Relaxed structures from a DFT study of the gas-phase ligand exchange CrO2Cl2 + Zn(C2H5)2 → CrO2(C2H5)Cl + Zn(C2H5)Cl

They can include metastable forms and fragments. Learned potentials proposed many of the starting structures.

A free molecule (2 C, 1 Cl, 1 Cr, 5 H and 2 O atoms, singlet), relaxed in ωB97X-D3(BJ):
11
pbc="F F F"
Cr 0.764 0.496 -1.202
C -0.731 -0.218 -0.13
H -1.481 0.585 -0.23
H -1.097 -1.118 -0.643
C -0.279 -0.466 1.299
H 0.476 -1.266 1.345
H -1.14 -0.775 1.915
H 0.15 0.437 1.758
Cl 1.306 2.391 -0.425
O 0.192 0.529 -2.63
O 1.841 -0.596 -1.056

The products' complex (4 C, 2 Cl, 1 Cr, 10 H, 2 O and 1 Zn atoms, singlet), relaxed in ωB97X-D3(BJ):
20
pbc="F F F"
Cr -0.302 0.603 0.753
Cl -0.378 -3.125 -0.093
Cl -0.239 2.67 1.169
O -1.53 0.137 -0.064
O 0.997 0.008 0.159
Zn -0.183 -1.548 -1.528
C 0.001 -0.411 -3.101
H -0.832 -0.654 -3.783
H 0.919 -0.724 -3.628
C 0.038 1.099 -2.832
H -0.883 1.451 -2.34
H 0.883 1.381 -2.183
H 0.144 1.676 -3.766
C -0.492 -0.401 2.434
H -0.688 -1.439 2.127
H -1.407 0.054 2.852
C 0.751 -0.221 3.282
H 1.625 -0.693 2.81
H 0.593 -0.703 4.262
H 0.982 0.839 3.469
